Relaxed structures from a DFT study of CH3C(CH2)OH adsorbed on Ru(0001)

They can include metastable forms and reference structures, such as a clean host or a free molecule. Learned potentials proposed many of the starting structures, and made any amorphous part.

A slab (C3H6ORu64), relaxed in rev-vdW-DF2 with the first 32 atoms held:
74
Lattice="10.8425 0 0 -5.4212 9.3898 0 0 0 25" pbc="T T F"
Ru 0 1.565 6
Ru 2.711 1.565 6
Ru 5.421 1.565 6
Ru 8.132 1.565 6
Ru -1.355 3.912 6
Ru 1.355 3.912 6
Ru 4.066 3.912 6
Ru 6.777 3.912 6
Ru -2.711 6.26 6
Ru 0 6.26 6
Ru 2.711 6.26 6
Ru 5.421 6.26 6
Ru -4.066 8.607 6
Ru -1.355 8.607 6
Ru 1.355 8.607 6
Ru 4.066 8.607 6
Ru 1.355 0.783 8.138
Ru 4.066 0.783 8.138
Ru 6.777 0.783 8.138
Ru 9.487 0.783 8.138
Ru 0 3.13 8.138
Ru 2.711 3.13 8.138
Ru 5.421 3.13 8.138
Ru 8.132 3.13 8.138
Ru -1.355 5.477 8.138
Ru 1.355 5.477 8.138
Ru 4.066 5.477 8.138
Ru 6.777 5.477 8.138
Ru -2.711 7.825 8.138
Ru 0 7.825 8.138
Ru 2.711 7.825 8.138
Ru 5.421 7.825 8.138
Ru 4.069 3.908 10.233
Ru 0.007 1.559 10.267
Ru 2.721 1.566 10.269
Ru 5.428 1.565 10.267
Ru 8.138 1.561 10.262
Ru -1.35 3.907 10.27
Ru 1.368 3.907 10.274
Ru 6.776 3.897 10.268
Ru 0.006 6.248 10.27
Ru -2.698 6.263 10.277
Ru 2.71 6.268 10.268
Ru 5.428 6.259 10.278
Ru -4.058 8.6 10.269
Ru -1.349 8.604 10.275
Ru 1.369 8.601 10.275
Ru 4.079 8.599 10.268
Ru 1.359 0.779 12.329
Ru 4.071 0.759 12.328
Ru 6.788 0.77 12.325
Ru 9.495 0.778 12.332
Ru 0.006 3.127 12.33
Ru 2.706 3.113 12.339
Ru 8.172 3.107 12.314
Ru -1.337 5.469 12.327
Ru 1.332 5.483 12.327
Ru 4.044 5.499 12.348
Ru 6.808 5.479 12.347
Ru -2.698 7.842 12.331
Ru 0.007 7.821 12.331
Ru 2.714 7.829 12.329
Ru 5.428 7.852 12.331
Ru 5.437 3.129 12.455
C 4.387 4.075 14.144
H 4.185 5.201 14.286
C 5.762 3.725 14.476
O 6.581 4.919 14.551
H 3.595 3.508 14.662
H 7.506 4.646 14.741
H 7.128 2.358 15.443
H 5.426 1.86 15.477
C 6.096 2.728 15.549
H 5.982 3.189 16.547

A slab (C3H6ORu64), relaxed in rev-vdW-DF2 with the first 32 atoms held:
74
Lattice="10.8425 0 0 -5.4212 9.3898 0 0 0 25" pbc="T T F"
Ru 0 1.565 6
Ru 2.711 1.565 6
Ru 5.421 1.565 6
Ru 8.132 1.565 6
Ru -1.355 3.912 6
Ru 1.355 3.912 6
Ru 4.066 3.912 6
Ru 6.777 3.912 6
Ru -2.711 6.26 6
Ru 0 6.26 6
Ru 2.711 6.26 6
Ru 5.421 6.26 6
Ru -4.066 8.607 6
Ru -1.355 8.607 6
Ru 1.355 8.607 6
Ru 4.066 8.607 6
Ru 1.355 0.783 8.138
Ru 4.066 0.783 8.138
Ru 6.777 0.783 8.138
Ru 9.487 0.783 8.138
Ru 0 3.13 8.138
Ru 2.711 3.13 8.138
Ru 5.421 3.13 8.138
Ru 8.132 3.13 8.138
Ru -1.355 5.477 8.138
Ru 1.355 5.477 8.138
Ru 4.066 5.477 8.138
Ru 6.777 5.477 8.138
Ru -2.711 7.825 8.138
Ru 0 7.825 8.138
Ru 2.711 7.825 8.138
Ru 5.421 7.825 8.138
Ru 4.071 8.605 10.228
Ru 0.004 1.561 10.276
Ru 2.72 1.56 10.27
Ru 5.429 1.558 10.271
Ru 8.138 1.569 10.27
Ru -1.346 3.909 10.265
Ru 1.362 3.908 10.273
Ru 4.075 3.907 10.264
Ru 6.789 3.907 10.278
Ru -2.701 6.256 10.267
Ru 0.006 6.255 10.266
Ru 2.717 6.26 10.271
Ru 5.429 6.265 10.27
Ru -4.066 8.592 10.273
Ru -1.344 8.6 10.277
Ru 1.359 8.601 10.272
Ru 1.397 0.8 12.324
Ru 4.072 0.775 12.328
Ru 6.752 0.798 12.324
Ru 0.009 3.136 12.329
Ru 2.716 3.134 12.331
Ru 5.427 3.131 12.33
Ru 8.139 3.131 12.331
Ru 4.064 5.431 12.314
Ru -1.35 5.474 12.335
Ru 1.36 5.469 12.33
Ru 6.788 5.463 12.331
Ru -2.687 7.817 12.327
Ru 0.006 7.819 12.332
Ru 9.489 0.799 12.358
Ru 2.702 7.804 12.366
Ru 5.446 7.817 12.434
C 4.14 8.581 14.013
H 9.503 0.31 14.281
H 3.163 8.092 14.344
C 5.326 7.957 14.632
H 4.611 6.155 14.75
H 0.991 0.421 14.911
O 5.195 6.749 15.278
H -3.53 8.335 15.371
C -4.52 8.811 15.367
H -4.848 8.932 16.415

A slab (C3H6ORu64), relaxed in rev-vdW-DF2 with the first 32 atoms held:
74
Lattice="10.8425 0 0 -5.4212 9.3898 0 0 0 25" pbc="T T F"
Ru 0 1.565 6
Ru 2.711 1.565 6
Ru 5.421 1.565 6
Ru 8.132 1.565 6
Ru -1.355 3.912 6
Ru 1.355 3.912 6
Ru 4.066 3.912 6
Ru 6.777 3.912 6
Ru -2.711 6.26 6
Ru 0 6.26 6
Ru 2.711 6.26 6
Ru 5.421 6.26 6
Ru -4.066 8.607 6
Ru -1.355 8.607 6
Ru 1.355 8.607 6
Ru 4.066 8.607 6
Ru 1.355 0.783 8.138
Ru 4.066 0.783 8.138
Ru 6.777 0.783 8.138
Ru 9.487 0.783 8.138
Ru 0 3.13 8.138
Ru 2.711 3.13 8.138
Ru 5.421 3.13 8.138
Ru 8.132 3.13 8.138
Ru -1.355 5.477 8.138
Ru 1.355 5.477 8.138
Ru 4.066 5.477 8.138
Ru 6.777 5.477 8.138
Ru -2.711 7.825 8.138
Ru 0 7.825 8.138
Ru 2.711 7.825 8.138
Ru 5.421 7.825 8.138
Ru 0.005 1.561 10.264
Ru 2.718 1.56 10.276
Ru 5.431 1.559 10.279
Ru 8.139 1.562 10.264
Ru -1.352 3.906 10.268
Ru 1.363 3.913 10.266
Ru 4.066 3.912 10.256
Ru 6.777 3.91 10.267
Ru -2.699 6.257 10.264
Ru 0.008 6.255 10.269
Ru 2.726 6.25 10.273
Ru 5.416 6.253 10.259
Ru -4.062 8.604 10.278
Ru -1.35 8.611 10.269
Ru 1.364 8.607 10.278
Ru 4.074 8.602 10.263
Ru 1.354 0.779 12.328
Ru 4.066 0.76 12.329
Ru 6.793 0.774 12.331
Ru 9.487 0.786 12.335
Ru -0.013 3.127 12.326
Ru 2.682 3.103 12.328
Ru 5.427 3.127 12.349
Ru 8.15 3.13 12.328
Ru -1.351 5.472 12.332
Ru 1.333 5.491 12.322
Ru 6.833 5.5 12.306
Ru -2.708 7.828 12.331
Ru 0.004 7.825 12.331
Ru 2.692 7.84 12.325
Ru 5.441 7.829 12.328
Ru 4.062 5.5 12.499
C 4.174 4.625 14.506
H 2.635 3.073 14.645
O 5.24 3.658 14.555
H 6.105 4.119 14.649
C 4.486 6.008 14.607
H 5.516 6.32 14.817
H 3.728 6.662 15.047
C 2.953 4.02 15.141
H 2.109 4.721 15.117
H 3.178 3.747 16.188

A slab (C3H6ORu64), relaxed in rev-vdW-DF2 with the first 32 atoms held:
74
Lattice="10.8425 0 0 -5.4212 9.3898 0 0 0 25" pbc="T T F"
Ru 0 1.565 6
Ru 2.711 1.565 6
Ru 5.421 1.565 6
Ru 8.132 1.565 6
Ru -1.355 3.912 6
Ru 1.355 3.912 6
Ru 4.066 3.912 6
Ru 6.777 3.912 6
Ru -2.711 6.26 6
Ru 0 6.26 6
Ru 2.711 6.26 6
Ru 5.421 6.26 6
Ru -4.066 8.607 6
Ru -1.355 8.607 6
Ru 1.355 8.607 6
Ru 4.066 8.607 6
Ru 1.355 0.783 8.138
Ru 4.066 0.783 8.138
Ru 6.777 0.783 8.138
Ru 9.487 0.783 8.138
Ru 0 3.13 8.138
Ru 2.711 3.13 8.138
Ru 5.421 3.13 8.138
Ru 8.132 3.13 8.138
Ru -1.355 5.477 8.138
Ru 1.355 5.477 8.138
Ru 4.066 5.477 8.138
Ru 6.777 5.477 8.138
Ru -2.711 7.825 8.138
Ru 0 7.825 8.138
Ru 2.711 7.825 8.138
Ru 5.421 7.825 8.138
Ru 0.005 1.558 10.278
Ru 2.727 1.557 10.273
Ru 5.421 1.565 10.256
Ru 8.142 1.559 10.279
Ru -1.355 3.906 10.269
Ru 1.364 3.908 10.269
Ru 4.069 3.905 10.266
Ru 6.784 3.908 10.276
Ru -2.705 6.259 10.277
Ru 0.008 6.251 10.265
Ru 2.718 6.261 10.268
Ru 5.427 6.258 10.264
Ru -4.057 8.603 10.263
Ru -1.352 8.615 10.259
Ru 1.358 8.608 10.267
Ru 4.072 8.603 10.264
Ru 1.333 0.791 12.325
Ru 6.782 0.779 12.349
Ru 9.503 0.773 12.331
Ru 0.002 3.127 12.331
Ru 2.688 3.143 12.323
Ru 8.151 3.141 12.329
Ru 5.43 3.168 12.327
Ru -1.356 5.473 12.331
Ru 1.363 5.476 12.332
Ru 4.062 5.49 12.326
Ru 6.779 5.48 12.327
Ru -2.704 7.806 12.328
Ru 0.008 7.764 12.306
Ru 2.72 7.809 12.328
Ru 5.418 7.824 12.335
Ru 4.046 0.776 12.501
C 4.859 1.114 14.509
C 3.823 0.144 14.605
O 6.232 0.681 14.554
H 5.419 3.224 14.66
H 0.848 9.092 14.655
H -1.347 8.487 14.811
H 2.877 0.466 15.048
H 3.732 2.843 15.128
C 4.764 2.469 15.152
H 5.109 2.406 16.2

A slab (C3H6ORu64), relaxed in rev-vdW-DF2 with the first 32 atoms held:
74
Lattice="10.8425 0 0 -5.4212 9.3898 0 0 0 25" pbc="T T F"
Ru 0 1.565 6
Ru 2.711 1.565 6
Ru 5.421 1.565 6
Ru 8.132 1.565 6
Ru -1.355 3.912 6
Ru 1.355 3.912 6
Ru 4.066 3.912 6
Ru 6.777 3.912 6
Ru -2.711 6.26 6
Ru 0 6.26 6
Ru 2.711 6.26 6
Ru 5.421 6.26 6
Ru -4.066 8.607 6
Ru -1.355 8.607 6
Ru 1.355 8.607 6
Ru 4.066 8.607 6
Ru 1.355 0.783 8.138
Ru 4.066 0.783 8.138
Ru 6.777 0.783 8.138
Ru 9.487 0.783 8.138
Ru 0 3.13 8.138
Ru 2.711 3.13 8.138
Ru 5.421 3.13 8.138
Ru 8.132 3.13 8.138
Ru -1.355 5.477 8.138
Ru 1.355 5.477 8.138
Ru 4.066 5.477 8.138
Ru 6.777 5.477 8.138
Ru -2.711 7.825 8.138
Ru 0 7.825 8.138
Ru 2.711 7.825 8.138
Ru 5.421 7.825 8.138
Ru 0.01 1.559 10.249
Ru 2.708 1.564 10.262
Ru 5.433 1.563 10.268
Ru 8.133 1.557 10.265
Ru -1.342 3.909 10.266
Ru 1.359 3.91 10.265
Ru 4.074 3.904 10.278
Ru 6.773 3.914 10.271
Ru -2.702 6.256 10.272
Ru 0.006 6.251 10.266
Ru 2.714 6.26 10.279
Ru 5.431 6.256 10.274
Ru -4.059 8.603 10.263
Ru -1.347 8.604 10.267
Ru 1.364 8.607 10.267
Ru 4.073 8.597 10.276
Ru 1.392 0.758 12.316
Ru 4.064 0.784 12.33
Ru 6.747 0.761 12.331
Ru 2.723 3.125 12.331
Ru 5.419 3.127 12.333
Ru -1.358 5.52 12.331
Ru 1.373 5.489 12.327
Ru 4.07 5.476 12.334
Ru 6.774 5.485 12.329
Ru -2.712 7.833 12.33
Ru 0.003 7.827 12.327
Ru 2.711 7.826 12.332
Ru 5.433 7.817 12.331
Ru 9.492 0.767 12.352
Ru -0.003 3.145 12.427
Ru 8.117 3.128 12.352
C -1.297 2.424 14.058
H 8.548 2.925 14.309
H 9.505 1.35 14.405
C -0.169 3.182 14.627
H 1.065 1.686 14.755
H -1.251 5.045 14.863
O 0.845 2.503 15.263
C -0.42 4.488 15.329
H 0.48 5.118 15.315
H -0.687 4.29 16.383
